Relaxed structures from a DFT study of the reaction SiH4(g) + H* → SiH3* + H2(g) (exchange with a surface group; the molecule's Si atom gives one of its own H atoms to the leaving group, and takes the surface's) at a surface Si atom on H-covered Si(001)-2×1, with one C atom just under the site

They can include metastable forms and reference structures, such as a clean host or a free molecule. Learned potentials proposed many of the starting structures, and made any amorphous part.

A slab (CH52Si112), relaxed in r2SCAN+rVV10 with the first 64 atoms held:
165
Lattice="15.3748 0 0 0 15.3748 0 0 0 27.5" pbc="T T F"
H 1.922 0.789 6
H 5.766 0.789 6
H 9.609 0.789 6
H 13.453 0.789 6
H 1.922 3.055 6
H 5.766 3.055 6
H 9.609 3.055 6
H 13.453 3.055 6
H 1.922 4.633 6
H 5.766 4.633 6
H 9.609 4.633 6
H 13.453 4.633 6
H 1.922 6.899 6
H 5.766 6.899 6
H 9.609 6.899 6
H 13.453 6.899 6
H 1.922 8.476 6
H 5.766 8.476 6
H 9.609 8.476 6
H 13.453 8.476 6
H 1.922 10.742 6
H 5.766 10.742 6
H 9.609 10.742 6
H 13.453 10.742 6
H 1.922 12.32 6
H 5.766 12.32 6
H 9.609 12.32 6
H 13.453 12.32 6
H 1.922 14.586 6
H 5.766 14.586 6
H 9.609 14.586 6
H 13.453 14.586 6
Si 1.922 1.922 6.968
Si 5.766 1.922 6.968
Si 9.609 1.922 6.968
Si 13.453 1.922 6.968
Si 1.922 5.766 6.968
Si 5.766 5.766 6.968
Si 9.609 5.766 6.968
Si 13.453 5.766 6.968
Si 1.922 9.609 6.968
Si 5.766 9.609 6.968
Si 9.609 9.609 6.968
Si 13.453 9.609 6.968
Si 1.922 13.453 6.968
Si 5.766 13.453 6.968
Si 9.609 13.453 6.968
Si 13.453 13.453 6.968
Si 0 1.922 8.327
Si 3.844 1.922 8.327
Si 7.687 1.922 8.327
Si 11.531 1.922 8.327
Si 0 5.766 8.327
Si 3.844 5.766 8.327
Si 7.687 5.766 8.327
Si 11.531 5.766 8.327
Si 0 9.609 8.327
Si 3.844 9.609 8.327
Si 7.687 9.609 8.327
Si 11.531 9.609 8.327
Si 0 13.453 8.327
Si 3.844 13.453 8.327
Si 7.687 13.453 8.327
Si 11.531 13.453 8.327
Si 11.56 0.001 9.688
Si 15.328 0.002 9.691
Si 7.656 3.835 9.664
Si 15.359 3.846 9.687
Si 3.902 3.856 9.694
Si 11.564 3.853 9.69
Si 3.902 7.675 9.695
Si 7.656 7.696 9.665
Si 11.563 7.677 9.692
Si 15.359 7.685 9.688
Si 3.863 11.533 9.678
Si 7.646 11.534 9.679
Si 11.558 11.531 9.689
Si 15.328 11.529 9.691
Si 3.863 15.372 9.677
Si 7.647 15.372 9.677
Si 9.591 3.856 10.948
Si 1.911 0 10.958
Si 1.947 3.851 10.963
Si 1.947 7.68 10.964
Si 9.59 7.676 10.951
Si 1.911 11.529 10.959
Si 9.596 11.538 10.956
Si 9.598 15.369 10.952
Si 13.439 0.009 11.147
Si 13.463 3.842 11.119
Si 5.809 3.869 11.139
Si 5.809 7.664 11.142
Si 13.463 7.689 11.12
Si 5.753 11.539 11.108
Si 13.437 11.523 11.147
Si 5.752 15.365 11.105
Si 9.584 1.925 12.245
Si 1.916 1.924 12.271
Si 2.039 5.765 12.291
Si 9.45 5.765 12.29
Si 1.917 9.607 12.274
Si 9.58 9.606 12.25
Si 1.908 13.452 12.274
Si 9.592 13.455 12.28
Si 5.745 1.914 12.48
Si 13.479 5.764 12.503
Si 5.744 9.616 12.489
Si 5.752 13.453 12.517
Si 13.433 13.453 12.545
Si 13.432 1.944 12.553
Si 6.102 5.766 12.589
Si 13.429 9.589 12.553
C 7.899 5.764 13.486
Si 7.751 2.023 13.709
Si 0.168 5.762 13.747
Si 11.393 5.766 13.682
Si 7.75 9.509 13.721
Si 0.111 1.935 13.777
Si 3.738 1.919 13.75
Si 11.365 1.958 13.772
Si 3.925 5.764 13.781
Si 0.108 9.596 13.775
Si 3.737 9.609 13.759
Si 11.364 9.574 13.774
Si 0.099 13.452 13.774
Si 3.724 13.451 13.761
Si 7.774 13.459 13.769
Si 11.393 13.455 13.787
Si 8.259 4.191 14.609
Si 8.261 7.334 14.609
Si 10.656 3.921 14.902
Si 10.657 7.61 14.905
Si 0.718 0.004 14.986
Si 3.127 0.002 14.978
Si 10.77 0.026 14.984
Si 8.362 0.075 14.971
Si 0.774 3.855 14.983
Si 3.189 3.853 14.975
Si 0.765 7.673 14.978
Si 3.177 7.672 14.974
Si 0.717 11.525 14.986
Si 3.125 11.528 14.982
Si 8.366 11.469 14.967
Si 10.772 11.51 14.984
H 7.601 4.399 15.932
H 7.604 7.105 15.93
H 11.026 3.943 16.349
H 5.917 9.38 16.272
H 0.19 0.005 16.382
H 3.667 0.004 16.371
H 11.29 0.036 16.384
H 7.828 0.062 16.366
H 3.707 3.803 16.375
H 0.252 3.871 16.382
H 11.025 7.587 16.352
H 0.244 7.657 16.377
H 3.673 7.713 16.382
H 0.187 11.524 16.383
H 3.661 11.531 16.376
H 7.833 11.511 16.361
H 11.291 11.5 16.384
Si 6.337 9.224 17.687
H 7.817 9.173 17.756
H 5.772 7.967 18.232
H 5.841 10.38 18.47

A slab (CH52Si112), relaxed in r2SCAN+rVV10 with the first 64 atoms held:
165
Lattice="15.3748 0 0 0 15.3748 0 0 0 27.5" pbc="T T F"
H 1.922 0.789 6
H 5.766 0.789 6
H 9.609 0.789 6
H 13.453 0.789 6
H 1.922 3.055 6
H 5.766 3.055 6
H 9.609 3.055 6
H 13.453 3.055 6
H 1.922 4.633 6
H 5.766 4.633 6
H 9.609 4.633 6
H 13.453 4.633 6
H 1.922 6.899 6
H 5.766 6.899 6
H 9.609 6.899 6
H 13.453 6.899 6
H 1.922 8.476 6
H 5.766 8.476 6
H 9.609 8.476 6
H 13.453 8.476 6
H 1.922 10.742 6
H 5.766 10.742 6
H 9.609 10.742 6
H 13.453 10.742 6
H 1.922 12.32 6
H 5.766 12.32 6
H 9.609 12.32 6
H 13.453 12.32 6
H 1.922 14.586 6
H 5.766 14.586 6
H 9.609 14.586 6
H 13.453 14.586 6
Si 1.922 1.922 6.968
Si 5.766 1.922 6.968
Si 9.609 1.922 6.968
Si 13.453 1.922 6.968
Si 1.922 5.766 6.968
Si 5.766 5.766 6.968
Si 9.609 5.766 6.968
Si 13.453 5.766 6.968
Si 1.922 9.609 6.968
Si 5.766 9.609 6.968
Si 9.609 9.609 6.968
Si 13.453 9.609 6.968
Si 1.922 13.453 6.968
Si 5.766 13.453 6.968
Si 9.609 13.453 6.968
Si 13.453 13.453 6.968
Si 0 1.922 8.327
Si 3.844 1.922 8.327
Si 7.687 1.922 8.327
Si 11.531 1.922 8.327
Si 0 5.766 8.327
Si 3.844 5.766 8.327
Si 7.687 5.766 8.327
Si 11.531 5.766 8.327
Si 0 9.609 8.327
Si 3.844 9.609 8.327
Si 7.687 9.609 8.327
Si 11.531 9.609 8.327
Si 0 13.453 8.327
Si 3.844 13.453 8.327
Si 7.687 13.453 8.327
Si 11.531 13.453 8.327
Si 11.558 0 9.689
Si 15.327 0.001 9.69
Si 7.656 3.836 9.665
Si 15.36 3.847 9.687
Si 3.903 3.857 9.695
Si 11.563 3.854 9.691
Si 3.903 7.674 9.695
Si 7.656 7.695 9.665
Si 11.563 7.677 9.691
Si 15.36 7.684 9.687
Si 3.864 11.534 9.678
Si 7.647 11.534 9.678
Si 11.558 11.531 9.689
Si 15.327 11.53 9.689
Si 3.864 15.372 9.678
Si 7.647 15.372 9.678
Si 1.911 0 10.956
Si 1.948 3.853 10.964
Si 9.59 3.856 10.95
Si 1.948 7.678 10.964
Si 9.59 7.675 10.951
Si 1.91 11.532 10.955
Si 9.596 11.539 10.955
Si 9.596 15.367 10.955
Si 13.438 0.008 11.146
Si 13.464 3.841 11.117
Si 5.81 3.871 11.143
Si 5.81 7.66 11.143
Si 13.464 7.69 11.118
Si 5.754 11.541 11.107
Si 13.438 11.524 11.145
Si 5.753 15.365 11.107
Si 9.583 1.924 12.246
Si 9.582 9.606 12.247
Si 1.915 1.923 12.268
Si 2.042 5.765 12.297
Si 9.45 5.765 12.294
Si 1.914 9.608 12.268
Si 1.906 13.453 12.272
Si 9.589 13.453 12.285
Si 5.746 1.915 12.482
Si 13.431 1.942 12.55
Si 13.482 5.765 12.501
Si 5.746 9.616 12.483
Si 13.431 9.59 12.548
Si 5.753 13.453 12.52
Si 13.431 13.453 12.545
Si 6.103 5.766 12.6
C 7.902 5.766 13.497
Si 3.736 1.918 13.747
Si 7.752 2.023 13.713
Si 0.168 5.764 13.748
Si 11.398 5.765 13.678
Si 7.752 9.508 13.715
Si 3.735 9.614 13.746
Si 0.109 1.934 13.773
Si 11.367 1.955 13.77
Si 3.926 5.765 13.796
Si 0.108 9.598 13.772
Si 11.367 9.577 13.769
Si 0.098 13.453 13.773
Si 3.723 13.453 13.759
Si 7.772 13.453 13.779
Si 11.392 13.453 13.788
Si 8.27 4.19 14.614
Si 8.273 7.341 14.613
Si 10.665 3.919 14.9
Si 10.668 7.612 14.898
Si 0.717 0.005 14.985
Si 3.126 0.003 14.977
Si 10.771 0.025 14.985
Si 8.363 0.074 14.975
Si 3.181 3.847 14.977
Si 0.768 3.854 14.981
Si 0.764 7.677 14.978
Si 3.176 7.684 14.971
Si 0.717 11.526 14.985
Si 3.125 11.528 14.977
Si 8.363 11.458 14.975
Si 10.771 11.507 14.985
H 7.631 4.391 15.946
H 7.643 7.139 15.949
H 11.037 3.942 16.346
H 11.036 7.591 16.345
H 0.189 0.007 16.381
H 3.667 0.006 16.369
H 11.293 0.036 16.384
H 7.831 0.064 16.37
H 3.686 3.772 16.38
H 0.246 3.868 16.38
H 0.245 7.663 16.378
H 3.671 7.766 16.378
H 0.188 11.523 16.381
H 3.665 11.526 16.369
H 7.832 11.467 16.371
H 11.294 11.495 16.383
H 5.523 5.767 16.561
Si 5.52 6.101 18.004
H 5.873 7.529 18.181
H 4.17 5.849 18.563
H 6.516 5.253 18.702

A slab (CH52Si112), relaxed in r2SCAN+rVV10 with the first 64 atoms held:
165
Lattice="15.3748 0 0 0 15.3748 0 0 0 27.5" pbc="T T F"
H 1.922 0.789 6
H 5.766 0.789 6
H 9.609 0.789 6
H 13.453 0.789 6
H 1.922 3.055 6
H 5.766 3.055 6
H 9.609 3.055 6
H 13.453 3.055 6
H 1.922 4.633 6
H 5.766 4.633 6
H 9.609 4.633 6
H 13.453 4.633 6
H 1.922 6.899 6
H 5.766 6.899 6
H 9.609 6.899 6
H 13.453 6.899 6
H 1.922 8.476 6
H 5.766 8.476 6
H 9.609 8.476 6
H 13.453 8.476 6
H 1.922 10.742 6
H 5.766 10.742 6
H 9.609 10.742 6
H 13.453 10.742 6
H 1.922 12.32 6
H 5.766 12.32 6
H 9.609 12.32 6
H 13.453 12.32 6
H 1.922 14.586 6
H 5.766 14.586 6
H 9.609 14.586 6
H 13.453 14.586 6
Si 1.922 1.922 6.968
Si 5.766 1.922 6.968
Si 9.609 1.922 6.968
Si 13.453 1.922 6.968
Si 1.922 5.766 6.968
Si 5.766 5.766 6.968
Si 9.609 5.766 6.968
Si 13.453 5.766 6.968
Si 1.922 9.609 6.968
Si 5.766 9.609 6.968
Si 9.609 9.609 6.968
Si 13.453 9.609 6.968
Si 1.922 13.453 6.968
Si 5.766 13.453 6.968
Si 9.609 13.453 6.968
Si 13.453 13.453 6.968
Si 0 1.922 8.327
Si 3.844 1.922 8.327
Si 7.687 1.922 8.327
Si 11.531 1.922 8.327
Si 0 5.766 8.327
Si 3.844 5.766 8.327
Si 7.687 5.766 8.327
Si 11.531 5.766 8.327
Si 0 9.609 8.327
Si 3.844 9.609 8.327
Si 7.687 9.609 8.327
Si 11.531 9.609 8.327
Si 0 13.453 8.327
Si 3.844 13.453 8.327
Si 7.687 13.453 8.327
Si 11.531 13.453 8.327
Si 11.559 0 9.689
Si 15.327 0.002 9.691
Si 7.657 3.835 9.664
Si 15.359 3.847 9.688
Si 3.902 3.856 9.694
Si 11.564 3.854 9.691
Si 3.902 7.675 9.694
Si 7.657 7.696 9.664
Si 11.564 7.677 9.692
Si 15.359 7.685 9.688
Si 3.863 11.534 9.678
Si 7.647 11.534 9.677
Si 11.559 11.531 9.689
Si 15.327 11.53 9.691
Si 3.863 15.372 9.678
Si 7.647 15.372 9.677
Si 9.591 3.856 10.949
Si 9.591 7.674 10.95
Si 1.911 0.001 10.958
Si 1.947 3.852 10.963
Si 1.947 7.679 10.963
Si 1.911 11.53 10.958
Si 9.596 11.539 10.954
Si 9.596 15.366 10.955
Si 13.438 0.009 11.149
Si 13.463 3.843 11.121
Si 5.809 3.869 11.139
Si 5.809 7.662 11.139
Si 13.463 7.689 11.121
Si 5.753 11.542 11.105
Si 13.438 11.522 11.149
Si 5.753 15.364 11.105
Si 9.583 1.924 12.245
Si 9.583 9.607 12.245
Si 1.916 1.924 12.271
Si 2.04 5.765 12.292
Si 9.449 5.765 12.292
Si 1.916 9.607 12.271
Si 1.906 13.453 12.273
Si 9.589 13.452 12.285
Si 5.745 1.914 12.48
Si 13.479 5.766 12.508
Si 5.744 9.617 12.48
Si 5.752 13.453 12.518
Si 13.431 13.453 12.547
Si 13.431 1.944 12.554
Si 6.102 5.765 12.588
Si 13.431 9.587 12.554
C 7.898 5.765 13.488
Si 3.738 1.919 13.75
Si 7.751 2.023 13.709
Si 11.391 5.766 13.687
Si 7.751 9.51 13.708
Si 0.111 1.936 13.777
Si 11.363 1.958 13.772
Si 0.172 5.765 13.752
Si 3.927 5.765 13.78
Si 0.111 9.594 13.777
Si 3.738 9.612 13.75
Si 11.363 9.574 13.772
Si 0.099 13.453 13.775
Si 3.724 13.453 13.758
Si 7.771 13.453 13.778
Si 11.391 13.453 13.79
Si 8.256 4.191 14.61
Si 8.256 7.341 14.606
Si 10.653 3.92 14.906
Si 10.654 7.612 14.907
Si 0.719 0.005 14.986
Si 3.128 0.003 14.978
Si 10.769 0.025 14.985
Si 8.361 0.074 14.973
Si 0.776 3.856 14.984
Si 3.191 3.854 14.975
Si 0.776 7.675 14.984
Si 3.192 7.677 14.974
Si 0.718 11.526 14.986
Si 3.127 11.528 14.978
Si 8.361 11.457 14.974
Si 10.769 11.506 14.986
H 7.587 4.396 15.928
H 7.578 7.137 15.92
H 0.191 0.006 16.383
H 3.668 0.004 16.37
H 11.289 0.036 16.385
H 7.828 0.066 16.368
H 3.71 3.804 16.375
H 0.255 3.871 16.383
H 11.027 3.935 16.351
H 11.028 7.599 16.351
H 0.255 7.659 16.383
H 3.711 7.728 16.374
H 0.191 11.524 16.383
H 3.667 11.529 16.37
H 7.827 11.464 16.369
H 11.29 11.494 16.385
H 9.367 5.714 17.805
H 7.04 6.047 18.381
H 8.591 7.905 18.475
Si 8.432 6.447 18.692
H 8.736 6.121 20.105

A slab (CH50Si112), relaxed in r2SCAN+rVV10 with the first 64 atoms held:
163
Lattice="15.3748 0 0 0 15.3748 0 0 0 27.5" pbc="T T F"
H 1.922 0.789 6
H 5.766 0.789 6
H 9.609 0.789 6
H 13.453 0.789 6
H 1.922 3.055 6
H 5.766 3.055 6
H 9.609 3.055 6
H 13.453 3.055 6
H 1.922 4.633 6
H 5.766 4.633 6
H 9.609 4.633 6
H 13.453 4.633 6
H 1.922 6.899 6
H 5.766 6.899 6
H 9.609 6.899 6
H 13.453 6.899 6
H 1.922 8.476 6
H 5.766 8.476 6
H 9.609 8.476 6
H 13.453 8.476 6
H 1.922 10.742 6
H 5.766 10.742 6
H 9.609 10.742 6
H 13.453 10.742 6
H 1.922 12.32 6
H 5.766 12.32 6
H 9.609 12.32 6
H 13.453 12.32 6
H 1.922 14.586 6
H 5.766 14.586 6
H 9.609 14.586 6
H 13.453 14.586 6
Si 1.922 1.922 6.968
Si 5.766 1.922 6.968
Si 9.609 1.922 6.968
Si 13.453 1.922 6.968
Si 1.922 5.766 6.968
Si 5.766 5.766 6.968
Si 9.609 5.766 6.968
Si 13.453 5.766 6.968
Si 1.922 9.609 6.968
Si 5.766 9.609 6.968
Si 9.609 9.609 6.968
Si 13.453 9.609 6.968
Si 1.922 13.453 6.968
Si 5.766 13.453 6.968
Si 9.609 13.453 6.968
Si 13.453 13.453 6.968
Si 0 1.922 8.327
Si 3.844 1.922 8.327
Si 7.687 1.922 8.327
Si 11.531 1.922 8.327
Si 0 5.766 8.327
Si 3.844 5.766 8.327
Si 7.687 5.766 8.327
Si 11.531 5.766 8.327
Si 0 9.609 8.327
Si 3.844 9.609 8.327
Si 7.687 9.609 8.327
Si 11.531 9.609 8.327
Si 0 13.453 8.327
Si 3.844 13.453 8.327
Si 7.687 13.453 8.327
Si 11.531 13.453 8.327
Si 11.559 -0.001 9.689
Si 15.328 0.002 9.691
Si 7.657 3.836 9.665
Si 15.359 3.847 9.688
Si 3.902 3.856 9.695
Si 11.563 3.854 9.691
Si 3.902 7.674 9.695
Si 7.656 7.696 9.664
Si 11.563 7.676 9.692
Si 15.359 7.684 9.688
Si 3.864 11.534 9.678
Si 7.647 11.534 9.677
Si 11.559 11.532 9.688
Si 15.328 11.53 9.69
Si 3.863 15.372 9.677
Si 7.647 15.372 9.677
Si 1.911 0.002 10.958
Si 1.947 3.853 10.964
Si 9.59 3.857 10.951
Si 1.947 7.68 10.964
Si 9.589 7.675 10.95
Si 1.911 11.531 10.957
Si 9.597 11.541 10.952
Si 9.597 15.366 10.954
Si 13.438 0.009 11.148
Si 13.462 3.842 11.12
Si 5.809 3.869 11.141
Si 5.809 7.661 11.141
Si 13.463 7.689 11.12
Si 5.753 11.539 11.107
Si 13.438 11.524 11.146
Si 5.752 15.363 11.105
Si 9.585 1.923 12.244
Si 9.585 9.609 12.242
Si 1.916 1.925 12.272
Si 2.04 5.766 12.294
Si 9.446 5.767 12.295
Si 1.916 9.608 12.27
Si 1.907 13.453 12.273
Si 9.589 13.452 12.284
Si 5.743 1.912 12.479
Si 13.477 5.766 12.506
Si 5.746 9.615 12.483
Si 5.753 13.452 12.519
Si 13.432 13.453 12.546
Si 13.432 1.944 12.554
Si 6.1 5.765 12.593
Si 13.431 9.59 12.55
C 7.896 5.757 13.491
Si 7.751 2.012 13.705
Si 0.168 5.765 13.75
Si 11.388 5.768 13.685
Si 7.757 9.503 13.706
Si 0.112 1.937 13.778
Si 3.738 1.921 13.752
Si 11.365 1.956 13.772
Si 3.925 5.769 13.787
Si 0.109 9.598 13.773
Si 3.737 9.612 13.751
Si 11.365 9.578 13.769
Si 7.773 13.448 13.777
Si 0.099 13.453 13.774
Si 3.724 13.453 13.759
Si 11.391 13.453 13.789
Si 8.262 4.178 14.601
Si 8.252 7.334 14.63
Si 10.656 3.919 14.903
Si 10.652 7.618 14.901
Si 0.718 0.005 14.986
Si 3.127 0.003 14.978
Si 10.77 0.024 14.986
Si 8.362 0.069 14.973
Si 0.775 3.857 14.984
Si 3.191 3.855 14.978
Si 0.766 7.677 14.978
Si 3.178 7.681 14.976
Si 0.718 11.526 14.986
Si 3.127 11.529 14.979
Si 8.361 11.451 14.973
Si 10.769 11.507 14.986
H 7.602 4.371 15.926
H 11.021 7.598 16.348
H 0.191 0.006 16.383
H 3.667 0.003 16.371
H 11.29 0.035 16.385
H 7.828 0.064 16.367
H 3.709 3.804 16.378
H 0.253 3.872 16.383
H 11.019 3.94 16.351
H 0.245 7.663 16.378
H 3.676 7.742 16.382
H 0.19 11.524 16.382
H 3.667 11.529 16.371
H 7.827 11.462 16.368
H 11.291 11.494 16.385
H 5.931 6.411 16.604
Si 7.226 7.131 16.734
H 6.96 8.502 17.248
H 8.074 6.413 17.719
